Relaxed structures: NaLi2H3N2

In NaLi2H3N2, one N atom in 8 (4-fold site) was replaced by C or O. All runs used one cell of 32 atoms, in which the atoms and the lattice relaxed.

NaLi2H3N2 (Pm), relaxed in HSE06:
{"group": "Pm", "cell": {"a": 3.57, "b": 3.584, "c": 5.752, "beta": 100.48}, "sites": [["H", "1b", 0.5212, 0.5, 0.0273], ["H", "2c", 0.3676, 0.218, 0.6894], ["Li", "1a", 0.6849, 0, 0.3865], ["Li", "1b", 0.1766, 0.5, 0.3573], ["N", "1a", 0.2209, 0, 0.6024], ["N", "1b", 0.6422, 0.5, 0.2033], ["Na", "1a", 0.0146, 0, 0.008]]}

NaLi2H3N2 (Pm), relaxed in PBEsol:
{"group": "Pm", "cell": {"a": 3.59, "b": 3.575, "c": 5.674, "beta": 101.81}, "sites": [["H", "1b", 0.5069, 0.5, 0.9766], ["H", "2c", 0.627, 0.2214, 0.2992], ["Li", "1a", 0.3077, 0, 0.6125], ["Li", "1b", 0.813, 0.5, 0.6437], ["N", "1a", 0.7616, 0, 0.3993], ["N", "1b", 0.3493, 0.5, 0.8015], ["Na", "1a", 0.012, 0, 0.0044]]}

NaLi2H3N2 (Pm), relaxed in r2SCAN:
{"group": "Pm", "cell": {"a": 3.58, "b": 3.577, "c": 5.698, "beta": 101.42}, "sites": [["H", "1b", 0.5004, 0.5, 0.974], ["H", "2c", 0.6285, 0.2187, 0.3027], ["Li", "1a", 0.3099, 0, 0.6131], ["Li", "1b", 0.815, 0.5, 0.6427], ["N", "1a", 0.7654, 0, 0.3989], ["N", "1b", 0.3508, 0.5, 0.8004], ["Na", "1a", 0.0059, 0, 0.0018]]}

NaLi2H3N2 (Pm), relaxed in r2SCAN+D3(BJ):
{"group": "Pm", "cell": {"a": 3.538, "b": 3.536, "c": 5.619, "beta": 102.63}, "sites": [["H", "1b", 0.5049, 0.5, 0.9847], ["H", "2c", 0.623, 0.2206, 0.2978], ["Li", "1a", 0.3142, 0, 0.6142], ["Li", "1b", 0.8203, 0.5, 0.64], ["N", "1a", 0.7593, 0, 0.3989], ["N", "1b", 0.3657, 0.5, 0.8043], ["Na", "1a", 0.9942, 0, 0.9988]]}

C substituting for N (4-fold site) in NaLi2H3N2 (Pm), 1 in 8, spin-polarized, relaxed in HSE06:
32
Lattice="2.5191 3.5835 5.7563 -2.5191 3.5835 -5.7563 -4.6034 0 5.793" pbc="T T T"
N -3.771 3.584 -3.426
Li -2.024 3.584 -2.192
N -2.07 1.786 -1.161
N -2.07 5.381 -1.161
H -1.847 1.819 -0.16
H -1.847 5.348 -0.16
Na -3.639 3.584 0.011
H -1.684 0.78 1.833
H -1.61 2.801 1.826
H -1.61 4.367 1.826
H -1.684 6.388 1.833
H -5.218 2.798 1.87
H -5.218 4.369 1.87
N -4.769 3.584 2.341
N -1.195 3.584 2.332
Li -3.088 3.584 3.552
Li 0.449 3.584 3.577
Li -1.297 1.744 3.714
Li -4.846 1.8 3.734
Li -4.846 5.367 3.734
Li -1.297 5.424 3.714
N -3.088 1.797 4.631
N -3.088 5.37 4.631
H -2.906 1.803 5.639
Na -1.17 3.584 5.557
H -2.906 5.364 5.639
Na 2.387 3.584 5.687
Na -4.574 3.584 5.805
H -2.493 2.721 7.377
H -2.493 4.446 7.377
C -2.286 3.584 8.04
Li -0.547 3.584 9.434

C substituting for N (4-fold site) in NaLi2H3N2 (Pm), 1 in 8, spin-polarized, relaxed in PBEsol:
32
Lattice="2.5231 3.5823 5.5773 -2.5231 3.5823 -5.5773 -4.6713 0 5.6401" pbc="T T T"
N -3.802 3.582 -3.343
Li -2.033 3.582 -2.193
N -2.128 1.791 -1.136
N -2.128 5.373 -1.136
H -1.701 1.754 -0.191
H -1.701 5.41 -0.191
Na -3.558 3.582 0.033
Na -7.1 3.582 0.099
H -1.685 0.788 1.701
H -5.163 2.782 1.725
H -1.7 2.791 1.714
H -5.163 4.383 1.725
H -1.7 4.373 1.714
H -1.685 6.376 1.701
N -1.296 3.582 2.244
N -4.835 3.582 2.291
Li -3.132 3.582 3.47
Li 0.367 3.582 3.459
Li -4.907 1.798 3.616
Li -1.359 1.766 3.599
Li -4.907 5.366 3.616
Li -1.359 5.399 3.599
N -3.162 1.792 4.537
N -3.162 5.373 4.537
H -2.856 1.849 5.527
H -2.856 5.315 5.527
Na -1.111 3.582 5.602
Na -4.574 3.582 5.722
H -2.908 2.721 7.338
H -2.908 4.443 7.338
C -2.401 3.582 7.852
Li -0.609 3.582 9.09

C substituting for N (4-fold site) in NaLi2H3N2 (Pm), 1 in 8, spin-polarized, relaxed in r2SCAN:
32
Lattice="2.5379 3.5915 5.6347 -2.5379 3.5915 -5.6347 -4.6395 0 5.6715" pbc="T T T"
N -3.799 3.591 -3.381
Li -2.044 3.591 -2.204
N -2.13 1.794 -1.154
N -2.13 5.389 -1.154
H -1.726 1.778 -0.209
H -1.726 5.405 -0.209
Na -3.535 3.591 0.037
Na -7.136 3.591 0.05
H -1.674 0.78 1.736
H -1.664 2.808 1.747
H -1.664 4.375 1.747
H -1.674 6.403 1.736
H -5.165 2.803 1.754
H -5.165 4.38 1.754
N -4.805 3.591 2.294
N -1.259 3.591 2.265
Li -3.105 3.591 3.489
Li 0.385 3.591 3.501
Li -4.891 1.822 3.644
Li -1.34 1.755 3.629
Li -4.891 5.361 3.644
Li -1.34 5.428 3.629
N -3.148 1.798 4.553
N -3.148 5.385 4.553
H -2.833 1.811 5.53
H -2.833 5.371 5.53
Na -1.11 3.591 5.593
Na -4.531 3.591 5.755
H -2.832 2.739 7.362
H -2.832 4.444 7.362
C -2.352 3.591 7.886
Li -0.576 3.591 9.176

C substituting for N (4-fold site) in NaLi2H3N2 (Pm), 1 in 8, spin-polarized, relaxed in r2SCAN+D3(BJ):
32
Lattice="2.4109 3.543 5.4891 -2.4109 3.543 -5.4891 -4.6739 0 5.6415" pbc="T T T"
N -3.716 3.543 -3.255
Li -1.955 3.543 -2.121
N -1.996 1.773 -1.066
N -1.996 5.313 -1.066
H -1.708 1.75 -0.081
H -1.708 5.336 -0.081
Na -3.553 3.543 0.063
H -1.68 0.779 1.688
H -1.669 2.762 1.701
H -1.669 4.324 1.701
H -1.68 6.307 1.688
H -5.13 2.756 1.757
H -5.13 4.33 1.757
N -1.299 3.543 2.247
N -4.811 3.543 2.323
Li -3.095 3.543 3.469
Li 0.346 3.543 3.461
Li -1.343 1.74 3.569
Li -4.849 1.797 3.63
Li -4.849 5.289 3.63
Li -1.343 5.346 3.569
N -3.102 1.773 4.533
N -3.102 5.313 4.533
H -2.906 1.812 5.537
Na -1.226 3.543 5.519
H -2.906 5.274 5.537
Na -4.658 3.543 5.654
H -3.024 2.696 7.286
H -3.024 4.39 7.286
C -2.501 3.543 7.77
Li -0.695 3.543 9.008
Na -2.255 3.543 11.108
